Relaxed crystal structures

U2Zr3Sn4 (P63/mcm), relaxed in r2SCAN:
{"group": "P6_3/mcm", "cell": {"a": 9.136, "c": 5.867}, "sites": [["U", "4d", "1/3", "2/3", 0], ["Zr", "6g", 0.2799, 0, 0.25], ["Sn", "6g", 0.6221, 0, 0.25], ["Sn", "2b", 0, 0, 0]]}

U2Zr3SnSb3 (P63/mcm), relaxed in r2SCAN:
{"group": "P6_3/mcm", "cell": {"a": 9.112, "c": 5.849}, "sites": [["U", "4d", "1/3", "2/3", 0], ["Zr", "6g", 0.2839, 0, 0.25], ["Sb", "6g", 0.6203, 0, 0.25], ["Sn", "2b", 0, 0, 0]]}

Zr5Tl3Sn (P63/mcm), relaxed in r2SCAN:
{"group": "P6_3/mcm", "cell": {"a": 8.882, "c": 6.005}, "sites": [["Zr", "4d", "1/3", "2/3", 0], ["Zr", "6g", 0.2771, 0, 0.25], ["Tl", "6g", 0.6156, 0, 0.25], ["Sn", "2b", 0, 0, 0]]}

Zr5Pb3Sb (P63/mcm), relaxed in PBEsol:
{"group": "P6_3/mcm", "cell": {"a": 8.819, "c": 5.99}, "sites": [["Zr", "4d", "1/3", "2/3", 0], ["Zr", "6g", 0.2781, 0, 0.25], ["Pb", "6g", 0.6129, 0, 0.25], ["Sb", "2b", 0, 0, 0]]}

Zr5Bi3As (P63/mcm), relaxed in r2SCAN:
{"group": "P6_3/mcm", "cell": {"a": 8.764, "c": 6.094}, "sites": [["Zr", "4d", "1/3", "2/3", 0], ["Zr", "6g", 0.2564, 0, 0.25], ["Bi", "6g", 0.6035, 0, 0.25], ["As", "2b", 0, 0, 0]]}
